Relaxed structures: Fm-3m PbS(110) on I4/mmm CsAuCl3(100)

3 cells of PbS(110) on 1 of CsAuCl3(100), with [1-1-2] along [010]; the film is strained by +4.7% and +0.6% in the plane and −2.5% along its normal. The learned potential PET-MAD placed the film on the substrate, for up to three pairs of terminations. DFT then relaxed up to 6 Å on each side of the interface, with the rest of the substrate held and the rest of the film rigid, and the same atoms of each slab alone.

The interface (14 Au, 42 Cl, 14 Cs, 33 Pb and 33 S atoms), relaxed in r2SCAN+rVV10:
136
Lattice="7.3266 0 0 0 10.7788 0 0 0 61.44" pbc="T T F"
Cl 1.704 5.393 6.895
Cl 5.615 5.385 6.899
Cl 7.315 2.284 8.417
Cl 0.002 8.498 8.408
Au 7.322 0.002 8.459
Au 7.325 5.389 8.48
Cs 3.657 2.818 8.624
Cs 3.668 7.967 8.618
Cl 1.62 5.395 10.168
Cl 5.704 5.392 10.169
Cl 5.302 -0.001 10.536
Cl 2.017 10.776 10.542
Cs 0 2.683 12.209
Cl 3.665 3.078 12.207
Au 3.664 5.388 12.187
Cl 3.658 7.698 12.206
Cs 0.001 8.096 12.212
Au 3.663 10.776 12.221
Cl 2 0 13.893
Cl 5.327 0 13.893
Cl 1.664 5.389 14.23
Cl 5.663 5.389 14.23
Au 0 0 15.893
Cl 0 2.312 15.893
Cs 3.663 2.695 15.893
Au 0 5.389 15.893
Cs 3.663 8.084 15.893
Cl 0 8.467 15.893
Cl 1.664 5.389 17.557
Cl 5.663 5.389 17.557
Cl 2 0 17.893
Cl 5.327 0 17.893
Au 3.663 0 19.556
Cs 0 2.695 19.556
Cl 3.663 3.077 19.556
Au 3.663 5.389 19.556
Cl 3.663 7.702 19.556
Cs 0 8.084 19.556
Cl 2 0 21.22
Cl 5.327 0 21.22
Cl 1.664 5.389 21.556
Cl 5.663 5.389 21.556
Au 0 0 23.22
Cl 0 2.312 23.22
Cs 3.663 2.695 23.22
Au 0 5.389 23.22
Cs 3.663 8.084 23.22
Cl 0 8.467 23.22
Cl 1.664 5.389 24.883
Cl 5.663 5.389 24.883
Cl 2 0 25.219
Cl 5.327 0 25.219
Cs 0.002 2.68 26.847
Cl 3.676 3.07 26.834
Au 3.657 0.024 26.894
Au 3.635 5.388 26.861
Cl 3.598 7.71 26.853
Cs 7.296 8.097 26.89
Cl 5.325 0.018 28.564
Cl 1.971 0.07 28.558
Cl 5.664 5.406 28.727
Cl 1.663 5.197 28.89
Cs 3.466 8.134 30.369
Cs 3.776 2.689 30.483
Au 7.241 5.303 30.499
Cl 7.269 8.359 30.584
Au 7.229 10.601 30.947
Cl 7.207 2.087 31.149
Cl 5.388 5.754 31.933
Cl 1.593 4.846 32.177
S 3.867 0.219 34.055
Pb 1.007 2.386 34.071
Pb 6.109 9.457 34.054
Pb 3.543 5.879 34.271
S 1.43 7.571 34.272
S 6.144 3.775 34.432
S 0.032 0.32 35.921
Pb 4.841 2.042 36.023
S 2.471 3.952 36.033
Pb 0.049 5.8 36.031
S 5.008 7.603 35.993
Pb 2.525 9.423 35.961
Pb 1.276 2.213 38.205
Pb 3.745 5.779 38.224
Pb 6.203 9.362 38.197
S 3.95 0.161 38.348
S 6.369 3.782 38.283
S 1.492 7.361 38.271
S 0.181 0.27 40.221
Pb 5.065 2.066 40.221
S 2.623 3.863 40.221
Pb 0.181 5.659 40.221
S 5.065 7.456 40.221
Pb 2.623 9.252 40.221
S 3.844 0.27 42.27
Pb 1.402 2.066 42.27
S 6.286 3.863 42.27
Pb 3.844 5.659 42.27
S 1.402 7.456 42.27
Pb 6.286 9.252 42.27
S 0.181 0.27 44.318
Pb 5.065 2.066 44.318
S 2.623 3.863 44.318
Pb 0.181 5.659 44.318
S 5.065 7.456 44.318
Pb 2.623 9.252 44.318
S 3.844 0.27 46.367
Pb 1.402 2.066 46.367
S 6.286 3.863 46.367
Pb 3.844 5.659 46.367
S 1.402 7.456 46.367
Pb 6.286 9.252 46.367
S 0.181 0.27 48.415
Pb 5.065 2.066 48.415
S 2.623 3.863 48.415
Pb 0.181 5.659 48.415
S 5.065 7.456 48.415
Pb 2.623 9.252 48.415
S 3.969 0.147 50.374
Pb 1.307 2.162 50.396
S 6.411 3.74 50.374
Pb 3.749 5.755 50.396
S 1.527 7.333 50.374
Pb 6.191 9.348 50.396
S 0.121 0.344 52.715
Pb 5.001 2.105 52.655
S 2.563 3.937 52.715
Pb 0.117 5.698 52.655
S 5.005 7.53 52.715
Pb 2.559 9.291 52.655
S 3.896 0.191 54.444
S 6.338 3.784 54.444
S 1.454 7.377 54.444
Pb 1.174 2.269 54.505
Pb 3.616 5.862 54.505
Pb 6.058 9.455 54.505

The strained slab of Fm-3m PbS(110) alone (33 Pb and 33 S atoms), relaxed in r2SCAN+rVV10:
66
Lattice="7.3266 0 0 0 10.7788 0 0 0 33.6" pbc="T T F"
Pb 1.125 2.287 6.627
Pb 3.567 5.879 6.628
Pb 6.008 9.472 6.629
S 3.849 0.208 6.692
S 6.292 3.8 6.693
S 1.408 7.393 6.691
S 0.091 0.352 8.407
S 2.533 3.946 8.408
S 4.976 7.538 8.409
Pb 4.935 2.14 8.476
Pb 0.05 5.731 8.475
Pb 2.492 9.324 8.475
S 3.94 0.149 10.748
Pb 1.273 2.171 10.719
S 6.382 3.742 10.749
Pb 3.716 5.763 10.719
S 1.498 7.335 10.748
Pb 6.159 9.356 10.719
S 0.151 0.275 12.704
Pb 5.036 2.072 12.704
S 2.594 3.868 12.704
Pb 0.151 5.665 12.704
S 5.036 7.461 12.704
Pb 2.594 9.258 12.704
S 3.815 0.275 14.752
Pb 1.373 2.072 14.752
S 6.257 3.868 14.752
Pb 3.815 5.665 14.752
S 1.373 7.461 14.752
Pb 6.257 9.258 14.752
S 0.151 0.275 16.801
Pb 5.036 2.072 16.801
S 2.594 3.868 16.801
Pb 0.151 5.665 16.801
S 5.036 7.461 16.801
Pb 2.594 9.258 16.801
S 3.815 0.275 18.849
Pb 1.373 2.072 18.849
S 6.257 3.868 18.849
Pb 3.815 5.665 18.849
S 1.373 7.461 18.849
Pb 6.257 9.258 18.849
S 0.151 0.275 20.898
Pb 5.036 2.072 20.898
S 2.594 3.868 20.898
Pb 0.151 5.665 20.898
S 5.036 7.461 20.898
Pb 2.594 9.258 20.898
S 3.94 0.153 22.857
Pb 1.278 2.168 22.878
S 6.382 3.746 22.857
Pb 3.72 5.761 22.878
S 1.498 7.339 22.857
Pb 6.162 9.354 22.878
Pb 4.972 2.111 25.137
Pb 0.088 5.703 25.137
Pb 2.53 9.296 25.137
S 0.092 0.35 25.198
S 2.534 3.943 25.198
S 4.976 7.536 25.198
S 3.867 0.197 26.926
S 6.309 3.79 26.926
S 1.425 7.383 26.926
Pb 1.145 2.275 26.988
Pb 3.587 5.868 26.988
Pb 6.029 9.461 26.988
